Relaxed point defects in WS2As2 (Pc)

Each is one defect in a periodic cell, named by the atoms that it adds and removes. Nearby atoms may have rearranged, and its site needn't be the most stable one. Unless it was free, the lattice is the bulk crystal's, which may come from another functional.

One interstitial H atom (As32HS32W16, charge +1), relaxed in r2SCAN+rVV10:
81
Lattice="11.5632 0 -0.0302 0 -12.0288 0 3.4183 0 -12.0243" pbc="T T T"
H 3.522 -8.106 -12.016
As 6.624 -7.249 -11.765
As 12.298 -7.23 -11.771
As 9.434 -4.852 -11.802
W 3.407 -0.021 -11.849
As 3.534 -4.712 -11.711
S 5.184 -10.487 -11.35
S 5.187 -1.581 -11.349
W 11.866 -0.02 -11.129
S 13.645 -10.488 -10.627
S 13.645 -1.583 -10.63
W 8.76 -0.02 -10.363
S 10.539 -10.487 -9.878
S 10.539 -1.581 -9.88
W 5.655 -0.018 -9.596
As 6.164 -7.21 -9.307
As 11.925 -7.22 -9.305
As 3.255 -4.87 -9.257
As 9.053 -4.846 -9.332
S 7.435 -10.491 -9.112
S 7.432 -1.581 -9.11
As 2.768 -7.237 -8.781
As 8.578 -7.214 -8.801
As 5.675 -4.839 -8.808
As 11.454 -4.848 -8.8
W 2.554 -0.021 -8.84
S 4.33 -10.484 -8.342
S 4.332 -1.579 -8.344
W 11.013 -0.022 -8.122
S 12.791 -10.488 -7.622
S 12.792 -1.587 -7.622
W 7.907 -0.018 -7.357
S 9.688 -10.489 -6.874
S 9.684 -1.583 -6.872
W 4.801 -0.019 -6.589
As 2.439 -7.218 -6.312
As 8.218 -7.228 -6.329
As 5.337 -4.854 -6.332
As 11.105 -4.832 -6.33
S 6.578 -10.484 -6.105
S 6.581 -1.576 -6.106
As 4.847 -7.22 -5.814
As 10.618 -7.199 -5.805
As 7.74 -4.862 -5.804
As 1.95 -4.843 -5.819
W 1.7 -0.023 -5.837
S 3.476 -10.49 -5.338
S 3.478 -1.587 -5.337
W 10.159 -0.019 -5.116
S 11.939 -10.484 -4.618
S 11.936 -1.582 -4.616
W 7.051 -0.019 -4.352
S 8.83 -10.485 -3.867
S 8.832 -1.58 -3.868
W 3.947 -0.021 -3.585
As 1.597 -4.849 -3.36
As 4.489 -7.22 -3.345
As 10.22 -7.206 -3.341
As 7.365 -4.848 -3.335
S 5.725 -10.492 -3.1
S 5.725 -1.584 -3.099
As 1.081 -7.232 -2.911
As 6.886 -7.214 -2.79
As 3.998 -4.86 -2.812
As 9.76 -4.843 -2.768
W 0.845 -0.018 -2.83
S 2.623 -10.482 -2.333
S 2.621 -1.578 -2.332
W 9.302 -0.019 -2.111
S 11.081 -10.486 -1.612
S 11.082 -1.582 -1.611
W 6.197 -0.02 -1.346
S 7.976 -10.489 -0.861
S 7.975 -1.583 -0.862
W 3.091 -0.017 -0.579
As 0.918 -6.915 -0.474
As 6.493 -7.221 -0.324
As 3.622 -4.869 -0.34
As 9.312 -4.87 -0.309
S 4.87 -10.486 -0.093
S 4.869 -1.576 -0.094

One interstitial H atom (As32HS32W16, charge -1), loosely relaxed in r2SCAN+rVV10:
81
Lattice="11.5632 0 -0.0302 0 -12.0288 0 3.4183 0 -12.0243" pbc="T T T"
W 3.424 0.001 -12.004
As 9.527 -4.8 -11.899
As 6.518 -7.15 -11.673
As 12.244 -7.216 -11.598
As 3.581 -4.815 -11.606
S 5.201 -10.466 -11.512
S 5.204 -1.563 -11.511
W 11.885 -12.024 -11.283
S 13.665 -10.461 -10.782
S 13.662 -1.56 -10.782
W 8.78 -12.024 -10.526
S 10.56 -10.461 -10.033
S 10.558 -1.562 -10.035
W 5.674 -12.025 -9.758
S 7.453 -10.465 -9.278
S 7.453 -1.561 -9.273
As 6.132 -7.207 -9.205
As 8.932 -4.833 -9.194
As 11.875 -7.171 -9.137
As 3.221 -4.829 -9.144
W 2.57 -12.025 -8.996
As 8.535 -7.178 -8.655
As 5.618 -4.85 -8.663
As 2.71 -7.17 -8.593
As 11.327 -4.818 -8.631
S 4.347 -10.458 -8.507
S 4.349 -1.554 -8.504
W 11.03 0.001 -8.278
S 12.807 -10.464 -7.776
S 12.809 -1.565 -7.776
W 7.925 -12.02 -7.521
H 8.209 -4.403 -7.29
S 9.707 -10.46 -7.029
S 9.7 -1.561 -7.027
W 4.818 -12.021 -6.751
S 6.597 -10.455 -6.269
S 6.6 -1.549 -6.27
As 8.125 -7.157 -6.163
As 11.02 -4.86 -6.159
As 5.357 -4.786 -6.175
As 2.402 -7.139 -6.128
W 1.715 -12.027 -5.991
As 7.788 -4.775 -5.749
As 10.514 -7.202 -5.575
As 4.811 -7.134 -5.599
As 1.846 -4.796 -5.607
S 3.491 -10.463 -5.5
S 3.495 -1.561 -5.498
W 10.174 -12.022 -5.271
S 11.954 -10.459 -4.77
S 11.95 -1.559 -4.77
W 7.069 -12.02 -4.514
S 8.849 -10.458 -4.021
S 8.846 -1.559 -4.023
W 3.962 -12.023 -3.747
S 5.74 -10.463 -3.265
S 5.741 -1.559 -3.263
As 4.322 -7.207 -3.154
As 1.424 -4.816 -3.151
As 10.039 -7.118 -3.132
W 0.858 -12.024 -2.984
As 3.828 -4.839 -2.662
As 6.989 -4.804 -2.741
As 0.881 -7.15 -2.603
As 9.451 -4.772 -2.564
S 2.634 -10.456 -2.493
As 6.717 -7.206 -2.548
S 2.638 -1.553 -2.494
W 9.319 -12.026 -2.266
S 11.096 -10.462 -1.763
S 11.097 -1.566 -1.765
W 6.216 -12.021 -1.509
S 7.996 -10.461 -1.016
S 7.991 -1.562 -1.016
W 3.109 -12.022 -0.74
S 4.887 -10.458 -0.256
S 4.891 -1.552 -0.26
As 3.65 -4.796 -0.179
As 0.684 -7.154 -0.122
As 9.331 -4.852 -0.093
As 6.404 -7.227 -0.045

One interstitial H atom (As32HS32W16, atomic moments summing to 0.5 μB), loosely relaxed in r2SCAN+rVV10:
81
Lattice="11.5632 0 -0.0302 0 -12.0288 0 3.4183 0 -12.0243" pbc="T T T"
W 3.431 -12.024 -12
As 9.412 -4.87 -11.777
As 6.468 -7.175 -11.708
As 12.248 -7.227 -11.587
As 3.556 -4.828 -11.614
S 5.208 -10.465 -11.506
S 5.209 -1.561 -11.506
W 11.894 -12.022 -11.279
S 13.672 -10.458 -10.777
S 13.67 -1.557 -10.777
W 8.787 -12.025 -10.521
S 10.566 -10.461 -10.03
S 10.567 -1.56 -10.032
W 5.68 -12.024 -9.753
S 7.46 -10.466 -9.273
As 9.019 -4.815 -9.268
S 7.458 -1.559 -9.267
As 6.144 -7.212 -9.234
As 3.214 -4.84 -9.157
As 11.882 -7.21 -9.116
W 2.578 -12.022 -8.991
As 8.567 -7.178 -8.778
As 5.606 -4.863 -8.68
As 2.726 -7.19 -8.6
As 11.393 -4.84 -8.62
S 4.355 -10.456 -8.501
S 4.356 -1.552 -8.499
W 11.039 -12.025 -8.274
S 12.816 -10.461 -7.772
S 12.818 -1.562 -7.77
W 7.933 -12.018 -7.515
H 8.093 -4.206 -7.099
S 9.715 -10.456 -7.028
S 9.71 -1.554 -7.023
W 4.825 -12.019 -6.746
S 6.603 -10.454 -6.264
As 8.173 -7.184 -6.318
S 6.606 -1.546 -6.262
As 5.288 -4.807 -6.222
As 11.004 -4.841 -6.157
As 2.377 -7.149 -6.139
W 1.722 -12.023 -5.986
As 7.699 -4.846 -5.741
As 4.783 -7.158 -5.616
As 10.524 -7.19 -5.586
As 1.836 -4.797 -5.602
S 3.498 -10.459 -5.496
S 3.501 -1.556 -5.492
W 10.182 -12.017 -5.267
S 11.962 -10.454 -4.766
S 11.957 -1.553 -4.766
W 7.076 -12.016 -4.508
S 8.856 -10.454 -4.018
S 8.854 -1.554 -4.021
W 3.967 -12.016 -3.741
S 5.748 -10.459 -3.257
S 5.745 -1.551 -3.26
As 4.321 -7.193 -3.166
As 10.026 -7.132 -3.133
As 1.404 -4.821 -3.148
W 0.864 -12.019 -2.98
As 7.07 -4.76 -2.75
As 3.809 -4.833 -2.662
As 0.875 -7.169 -2.621
As 6.725 -7.163 -2.59
S 2.639 -10.452 -2.486
As 9.508 -4.779 -2.501
S 2.643 -1.549 -2.491
W 9.328 -12.022 -2.263
S 11.103 -10.458 -1.759
S 11.106 -1.56 -1.761
W 6.222 -12.02 -1.503
S 8.003 -10.459 -1.013
S 8.001 -1.557 -1.013
W 3.114 -12.022 -0.735
S 4.891 -10.461 -0.25
S 4.896 -1.553 -0.254
As 3.564 -4.814 -0.186
As 6.424 -7.27 -0.101
As 0.638 -7.172 -0.144
As 9.297 -4.846 -0.032
